Relaxed structures from a DFT study of these cases:
- Ta in place of one Rh atom in the top plane of the Rh(100) surface
- Ta in place of one Rh atom 1.8 Å below the Rh(100) surface
- Ta in place of one Rh atom 3.7 Å below the Rh(100) surface

They can include metastable forms, forms that only their symmetry keeps from distorting, and reference structures, such as a clean host or a free molecule. Many lattices were held, and may come from another functional. Learned potentials proposed many of the starting structures, and made any amorphous part.

A slab (47 Rh and 1 Ta atoms), relaxed in rev-vdW-DF2 with the first 16 atoms held:
48
Lattice="7.6136 0 0 0 7.6136 0 0 0 23" pbc="T T F"
Rh 1.903 0 5.5
Rh 5.71 0 5.5
Rh 0 1.903 5.5
Rh 3.807 1.903 5.5
Rh 1.903 3.807 5.5
Rh 5.71 3.807 5.5
Rh 0 5.71 5.5
Rh 3.807 5.71 5.5
Rh 0 0 7.403
Rh 3.807 0 7.403
Rh 1.903 1.903 7.403
Rh 5.71 1.903 7.403
Rh 0 3.807 7.403
Rh 3.807 3.807 7.403
Rh 1.903 5.71 7.403
Rh 5.71 5.71 7.403
Rh 1.903 0.001 9.3
Rh 5.71 0.005 9.294
Rh 3.812 1.903 9.294
Rh 7.609 1.903 9.294
Rh 1.903 3.806 9.3
Rh 5.71 3.802 9.294
Rh 3.808 5.71 9.3
Rh 7.613 5.71 9.3
Rh 0.001 -0.001 11.217
Rh 3.806 -0.001 11.217
Rh 1.904 1.903 11.174
Rh 5.71 1.904 11.231
Rh 0.001 3.807 11.217
Rh 3.806 3.808 11.217
Rh 1.903 5.71 11.219
Rh 5.71 5.71 11.174
Rh 0.003 1.903 13.117
Rh 3.804 1.903 13.117
Rh 1.904 3.813 13.145
Rh 5.71 3.81 13.118
Rh 0.006 5.71 13.146
Rh 3.801 5.71 13.146
Rh 1.904 7.608 13.146
Rh 5.71 7.611 13.117
Rh 1.903 1.904 14.959
Rh 5.71 1.903 14.976
Rh 0.011 3.818 14.975
Rh 3.796 3.818 14.975
Ta 1.904 5.709 14.986
Rh 5.71 5.71 14.959
Rh 0.011 7.603 14.975
Rh 3.796 7.603 14.975

A slab (47 Rh and 1 Ta atoms), relaxed in rev-vdW-DF2 with the first 16 atoms held:
48
Lattice="7.6136 0 0 0 7.6136 0 0 0 23" pbc="T T F"
Rh 1.903 0 5.5
Rh 5.71 0 5.5
Rh 0 1.903 5.5
Rh 3.807 1.903 5.5
Rh 1.903 3.807 5.5
Rh 5.71 3.807 5.5
Rh 0 5.71 5.5
Rh 3.807 5.71 5.5
Rh 0 0 7.403
Rh 3.807 0 7.403
Rh 1.903 1.903 7.403
Rh 5.71 1.903 7.403
Rh 0 3.807 7.403
Rh 3.807 3.807 7.403
Rh 1.903 5.71 7.403
Rh 5.71 5.71 7.403
Rh 1.904 0 9.299
Rh 5.71 0 9.299
Rh 0 1.903 9.303
Rh 3.807 1.903 9.268
Rh 1.904 3.807 9.299
Rh 5.71 3.807 9.299
Rh 0 5.71 9.268
Rh 3.807 5.71 9.3
Rh 0 0 11.222
Rh 3.807 0.001 11.219
Rh 1.903 1.904 11.222
Rh 5.71 1.904 11.222
Rh 0 3.807 11.222
Rh 3.807 3.806 11.218
Rh 1.903 5.71 11.218
Rh 5.711 5.71 11.218
Rh 3.807 1.904 13.138
Rh 1.905 3.809 13.124
Rh 5.708 3.809 13.124
Rh 0 5.71 13.138
Rh 3.807 5.71 13.119
Rh 1.905 7.611 13.124
Rh 5.708 7.612 13.124
Ta 0 1.903 13.204
Rh 1.917 1.903 14.987
Rh 5.696 1.903 14.987
Rh 0 3.821 14.987
Rh 3.807 3.826 14.958
Rh 1.922 5.71 14.958
Rh 5.691 5.71 14.958
Rh 0 7.6 14.987
Rh 3.807 7.595 14.958

A slab (47 Rh and 1 Ta atoms), relaxed in rev-vdW-DF2 with the first 16 atoms held:
48
Lattice="7.6136 0 0 0 7.6136 0 0 0 23" pbc="T T F"
Rh 1.903 0 5.5
Rh 5.71 0 5.5
Rh 0 1.903 5.5
Rh 3.807 1.903 5.5
Rh 1.903 3.807 5.5
Rh 5.71 3.807 5.5
Rh 0 5.71 5.5
Rh 3.807 5.71 5.5
Rh 0 0 7.403
Rh 3.807 0 7.403
Rh 1.903 1.903 7.403
Rh 5.71 1.903 7.403
Rh 0 3.807 7.403
Rh 3.807 3.807 7.403
Rh 1.903 5.71 7.403
Rh 5.71 5.71 7.403
Rh 1.904 0 9.306
Rh 5.71 0 9.306
Rh 0 1.902 9.31
Rh 3.807 1.903 9.306
Rh 1.905 3.807 9.31
Rh 5.709 3.807 9.31
Rh 0 5.712 9.31
Rh 3.807 5.711 9.306
Rh 0 0 11.238
Rh 3.807 0 11.241
Rh 1.912 1.895 11.236
Rh 5.702 1.895 11.236
Ta 0 3.807 11.22
Rh 3.807 3.807 11.238
Rh 1.912 5.719 11.236
Rh 5.702 5.719 11.236
Rh 1.896 0 13.159
Rh 5.717 0 13.159
Rh 0 1.917 13.151
Rh 3.807 1.91 13.159
Rh 1.89 3.807 13.151
Rh 5.724 3.807 13.151
Rh 0 5.697 13.151
Rh 3.807 5.703 13.159
Rh 0 0 15.028
Rh 3.807 0 14.97
Rh 1.906 1.901 14.99
Rh 5.708 1.901 14.99
Rh 0 3.807 14.987
Rh 3.807 3.806 15.028
Rh 1.906 5.713 14.99
Rh 5.708 5.713 14.99
